Relaxed surfaces of Ti3ZnO (Pm-3m)

Miller indices refer to the conventional cell with roughly a = 4.1 Å. A slab's termination, or an adsorbate's site, needn't be the most stable one. Unless it was free, the lattice is the bulk crystal's, which may come from another functional.

A (100) slab (4 O, 12 Ti and 4 Zn atoms, net moment 0.3 μB), relaxed in r2SCAN with the first 10 atoms held:
20
Lattice="4.1307 0 0 0 4.1307 0 0 0 28.7533" pbc="T T F"
Ti 2.065 0 11.441
Ti 0 2.065 11.441
O 2.065 2.065 11.352
Zn 0 0 13.399
Ti 2.065 2.065 13.363
Ti 2.065 0 15.443
Ti 0 2.065 15.443
O 2.065 2.065 15.354
Zn 0 0 17.401
Ti 2.065 2.065 17.365
O 2.065 2.065 7.214
Ti 2.065 0 7.61
Ti 0 2.065 7.61
Zn 0 0 9.424
Ti 2.065 2.065 9.354
O 2.065 2.065 19.368
Ti 2.065 0 19.459
Ti 0 2.065 19.459
Zn 0 0 21.229
Ti 2.065 2.065 21.441

A (111) slab (10 O, 30 Ti and 10 Zn atoms), relaxed in r2SCAN with the first 20 atoms held:
50
Lattice="5.8417 0 0 0 9.909 0 0 0 25.3108" pbc="T T F"
O 0 3.089 10.883
O 2.921 8.043 10.883
Ti 1.46 2.3 12.115
Ti 4.381 2.3 12.115
Ti 0 4.713 12.069
Zn 2.921 4.743 12.09
Ti 1.46 7.255 12.115
Ti 4.381 7.255 12.115
Zn 0 9.697 12.09
Ti 2.921 9.668 12.069
O 2.921 1.367 13.242
O 0 6.321 13.242
Zn 0 3.021 14.449
Ti 2.921 2.991 14.428
Ti 0 7.946 14.428
Zn 2.921 7.975 14.449
Ti 1.46 0.578 14.475
Ti 4.381 0.578 14.475
Ti 1.46 5.533 14.475
Ti 4.381 5.533 14.475
Ti 2.921 3.442 7.026
Ti 0 8.396 7.026
Zn 0 3.455 7.178
Zn 2.921 8.409 7.178
Ti 1.445 1.14 7.579
Ti 4.397 1.14 7.579
Ti 1.476 6.095 7.579
Ti 4.365 6.095 7.579
O 2.921 4.844 8.472
O 0 9.799 8.472
Ti 1.463 3.772 9.542
Ti 4.379 3.772 9.542
Ti 1.458 8.726 9.542
Ti 4.383 8.726 9.542
Ti 0 1.326 9.905
Zn 2.921 1.404 9.859
Ti 2.921 6.281 9.905
Zn 0 6.358 9.859
O 2.921 4.609 15.648
O 0 9.564 15.648
Zn 2.921 1.286 16.669
Zn 0 6.241 16.669
Ti 1.49 3.686 16.844
Ti 4.352 3.686 16.844
Ti 1.431 8.641 16.844
Ti 4.41 8.641 16.844
Ti 0 1.15 16.98
Ti 2.921 6.104 16.98
O 0 2.914 17.778
O 2.921 7.869 17.778

A (110) slab (8 O, 24 Ti and 8 Zn atoms, net moment 2.3 μB), relaxed in r2SCAN:
40
Lattice="5.8417 0 0 0 8.0039 0 0 0 26.3833" pbc="T T F"
Ti 1.783 1.289 7.775
Ti 1.782 5.291 7.78
O 0 1.29 8.71
O 5.836 5.291 8.726
Ti 0.005 3.289 8.878
Ti 0.005 7.294 8.877
Zn 2.849 3.29 9.075
Zn 2.849 7.293 9.075
Ti 4.343 1.288 10.125
Ti 4.327 5.291 10.132
Ti 1.389 1.29 10.405
Ti 1.387 5.292 10.405
O 3.013 1.29 11.72
Zn 0.065 3.289 11.708
O 3 5.292 11.726
Zn 0.065 7.294 11.708
Ti 3.034 3.288 11.829
Ti 3.034 7.296 11.829
Ti 4.595 1.289 13.082
Ti 4.589 5.291 13.074
Ti 1.674 1.289 13.301
Ti 1.669 5.291 13.309
Ti 0.114 3.288 14.554
Ti 0.113 7.296 14.554
O 0.092 1.29 14.664
Zn 2.986 3.289 14.675
O 0.08 5.292 14.657
Zn 2.986 7.294 14.675
Ti 4.31 1.29 15.979
Ti 4.308 5.292 15.978
Ti 1.422 1.288 16.258
Ti 1.406 5.291 16.252
Zn 5.77 3.29 17.308
Zn 5.769 7.293 17.308
Ti 2.926 3.289 17.505
Ti 2.926 7.294 17.506
O 2.921 1.29 17.673
O 2.916 5.291 17.657
Ti 4.704 1.289 18.609
Ti 4.702 5.291 18.604

A (100) slab (4 O, 12 Ti and 4 Zn atoms, net moment 0.4 μB), relaxed in r2SCAN with the first 10 atoms held:
20
Lattice="4.1307 0 0 0 4.1307 0 0 0 28.7861" pbc="T T F"
Zn 0 0 11.388
Ti 2.065 2.065 11.352
O 2.065 2.065 13.343
Ti 2.065 0 13.432
Ti 0 2.065 13.432
Zn 0 0 15.39
Ti 2.065 2.065 15.354
O 2.065 2.065 17.345
Ti 2.065 0 17.434
Ti 0 2.065 17.434
Ti 2.065 2.065 7.34
Zn 0 0 7.561
Ti 2.065 0 9.361
Ti 0 2.065 9.361
O 2.065 2.065 9.371
Zn 0 0 19.36
Ti 2.065 2.065 19.387
Ti 2.065 0 21.164
Ti 0 2.065 21.164
O 2.065 2.065 21.537

A (211) slab (14 O, 42 Ti and 14 Zn atoms), relaxed in r2SCAN with the first 24 atoms held:
70
Lattice="9.0069 0 0 -1.8944 9.0401 0 0 0 26.4211" pbc="T T F"
Ti 6.133 4.116 11.528
Ti 0.682 8.636 11.528
Ti 4.425 1.871 11.561
Ti -1.026 6.391 11.561
Zn 1.661 2.236 12.382
Ti 3.478 4.504 12.4
O 7.902 4.487 12.362
Zn 5.218 6.756 12.382
O 2.451 9.007 12.362
Ti 7.034 9.024 12.4
Ti 6.133 0.341 13.205
Ti 7.981 2.616 13.238
Ti 0.682 4.861 13.205
Ti 2.53 7.136 13.238
O 7.902 0.712 14.039
O 2.451 5.232 14.039
Ti 3.478 0.729 14.077
Zn 5.218 2.981 14.059
Ti 7.034 5.249 14.077
Zn -0.233 7.501 14.059
Ti 0.682 1.087 14.882
Ti 2.53 3.361 14.916
Ti 4.238 5.607 14.882
Ti 6.087 7.881 14.916
Zn 8.687 0.155 7.597
Ti 1.784 2.111 7.575
Zn 3.236 4.675 7.597
Ti 5.341 6.631 7.575
Ti 6.084 0.462 8.289
Ti 7.8 2.707 8.276
Ti 0.633 4.982 8.289
Ti 2.35 7.227 8.276
Ti 5.198 3.062 8.902
Ti -0.253 7.582 8.902
O 0.689 3.038 9.008
O 4.246 7.558 9.008
Zn 3.487 0.74 9.137
Zn 7.044 5.26 9.137
Ti 0.775 1.143 9.875
Ti 2.53 3.34 9.857
Ti 4.331 5.663 9.875
Ti 6.086 7.86 9.857
Zn 7.056 1.499 10.701
O 4.335 3.745 10.675
Zn 1.606 6.019 10.701
O -1.116 8.265 10.675
Ti -0.12 3.717 10.756
Ti 3.436 8.237 10.756
Ti 6.905 1.524 15.63
Ti 1.454 6.045 15.63
Zn -0.205 3.698 15.668
Zn 3.351 8.218 15.668
O 2.511 1.419 15.771
O 6.067 5.939 15.771
Ti 4.352 1.784 16.634
Ti 6.113 3.986 16.6
Ti -1.099 6.304 16.634
Ti 0.662 8.506 16.6
Zn 3.412 4.438 17.229
Zn 6.969 8.958 17.229
Ti 1.769 2.023 17.532
O 6.117 2.14 17.539
Ti 5.326 6.543 17.532
O 0.667 6.66 17.539
Ti 6.331 0.132 17.937
Ti 8.083 2.363 17.947
Ti 0.881 4.652 17.937
Ti 2.632 6.883 17.947
O 0.659 2.976 18.849
O 4.215 7.496 18.849

A (211) slab (14 O, 42 Ti and 14 Zn atoms), relaxed in r2SCAN with the first 30 atoms held:
70
Lattice="9.0069 0 0 -1.8944 9.0401 0 0 0 25.6352" pbc="T T F"
Ti 6.133 0.341 10.704
Ti 7.981 2.616 10.738
Ti 0.682 4.861 10.704
Ti 2.53 7.136 10.738
O 7.902 0.712 11.539
O 2.451 5.232 11.539
Ti 3.478 0.729 11.576
Zn 5.218 2.981 11.558
Ti 7.034 5.249 11.576
Zn -0.233 7.501 11.558
Ti 0.682 1.087 12.382
Ti 2.53 3.361 12.415
Ti 4.238 5.607 12.382
Ti 6.087 7.881 12.415
O 2.451 1.457 13.216
Zn -0.233 3.726 13.236
O 6.007 5.977 13.216
Zn 3.323 8.246 13.236
Ti 7.034 1.474 13.254
Ti 1.583 5.994 13.254
Ti 4.238 1.832 14.059
Ti 6.087 4.107 14.092
Ti -1.212 6.352 14.059
Ti 0.636 8.627 14.092
Ti 1.583 2.219 14.931
O 6.007 2.203 14.893
Zn 3.323 4.471 14.913
O 0.557 6.723 14.893
Ti 5.14 6.739 14.931
Zn 6.88 8.991 14.913
Ti 0.63 1.29 7.708
Ti 2.342 3.539 7.706
Ti 4.187 5.81 7.708
Ti 5.899 8.059 7.706
O 4.31 3.76 8.047
O -1.141 8.281 8.047
Ti -0.377 3.911 8.084
Ti 3.18 8.431 8.084
Zn 6.992 1.526 8.344
Zn 1.541 6.046 8.344
Ti 4.253 1.94 9.042
Ti 6.032 4.129 9.032
Ti -1.197 6.46 9.042
Ti 0.582 8.649 9.032
O 7.875 4.506 9.847
O 2.425 9.026 9.847
Ti 3.482 4.459 9.929
Ti 7.038 8.979 9.929
Zn 1.629 2.249 9.981
Zn 5.185 6.769 9.981
Ti 6.012 0.315 15.781
Ti 7.805 2.608 15.78
Ti 0.562 4.836 15.781
Ti 2.354 7.128 15.78
Zn 3.313 0.715 16.483
Zn 6.869 5.235 16.483
O 0.657 2.913 16.588
O 4.214 7.433 16.588
Ti 5.13 2.895 16.661
Ti -0.321 7.415 16.661
Ti 0.654 1.068 17.503
Ti 4.21 5.589 17.503
Ti 2.377 3.269 17.583
Ti 5.934 7.789 17.583
Zn 7.03 1.356 18.015
Zn 1.579 5.876 18.015
Ti -0.386 3.794 18.101
O 4.171 3.764 18.087
O -1.28 8.284 18.087
Ti 3.17 8.314 18.101

A (221) slab (8 O, 24 Ti and 8 Zn atoms, net moment 0.1 μB), relaxed in r2SCAN with the first 15 atoms held:
40
Lattice="5.8417 0 0 2.9208 8.5202 0 0 0 25.6753" pbc="T T F"
O 5.842 8.353 11.435
Ti 1.46 4.177 11.466
Ti 4.381 4.177 11.466
Ti 2.921 1.722 12.125
Zn 5.842 1.756 12.137
O 2.921 3.592 12.807
Ti 4.381 7.936 12.838
Ti 7.302 7.936 12.838
Ti 2.921 5.482 13.496
Zn 5.842 5.516 13.509
Ti 1.46 3.176 14.21
Ti 4.381 3.176 14.21
O 2.921 7.352 14.179
Ti 5.842 0.721 14.868
Zn 2.921 0.755 14.881
Ti 1.711 1.258 7.754
Ti 2.727 7.349 8.188
Zn 5.646 7.278 8.159
Ti 7.131 4.89 8.538
O 5.751 0.822 8.564
Ti 4.174 5.013 8.813
Ti 5.729 2.625 9.41
Zn 2.856 2.738 9.553
Ti 4.253 0.346 9.925
Ti 1.336 0.283 10.111
O 5.826 4.545 10.052
Ti 5.845 6.456 10.74
Zn 2.87 6.479 10.796
O 5.827 2.643 15.567
Ti 7.225 6.955 15.562
Ti 4.291 6.941 15.736
Zn 2.889 4.506 16.102
Ti 5.748 4.567 16.248
Ti 4.314 2.212 16.92
Ti 1.337 2.252 17.031
O 5.792 6.367 17.067
Zn 8.661 8.402 17.453
Ti 5.776 8.245 17.725
O 2.852 1.625 18.03
Ti 7.548 5.974 17.965

A (221) slab (8 O, 24 Ti and 8 Zn atoms, net moment 0.4 μB), relaxed in r2SCAN with the first 15 atoms held:
40
Lattice="5.8417 0 0 2.9208 8.5202 0 0 0 25.0053" pbc="T T F"
Zn 2.921 6.517 10.796
Ti 5.842 6.483 10.783
Ti 1.46 4.177 11.496
Ti 4.381 4.177 11.496
O 5.842 8.353 11.466
Ti 2.921 1.722 12.155
Zn 5.842 1.756 12.168
O 2.921 3.592 12.838
Ti 4.381 7.936 12.868
Ti 7.302 7.936 12.868
Ti 2.921 5.482 13.527
Zn 5.842 5.516 13.54
Ti 1.46 3.176 14.24
Ti 4.381 3.176 14.24
O 2.921 7.352 14.21
Ti 1.475 1.389 7.502
Ti 4.367 1.389 7.502
O 2.921 5.599 7.574
Ti 2.921 7.497 7.941
Zn 5.842 7.509 8.148
Ti 4.415 5.008 8.634
Ti 7.269 5.008 8.634
O 5.842 0.817 8.765
Zn 2.921 2.706 9.508
Ti 5.842 2.667 9.561
Ti 1.458 0.3 10.109
Ti 4.383 0.3 10.109
O 5.842 4.6 10.063
Ti 5.842 0.787 14.794
Zn 2.921 0.74 14.892
O 5.842 2.665 15.611
Ti 4.356 6.871 15.635
Ti 7.327 6.871 15.635
Zn 2.921 4.497 16.193
Ti 5.842 4.501 16.433
Ti 1.552 2.145 16.893
Ti 4.29 2.145 16.893
O 5.842 6.364 16.938
Zn 2.921 8.432 17.409
Ti 5.842 8.241 17.548
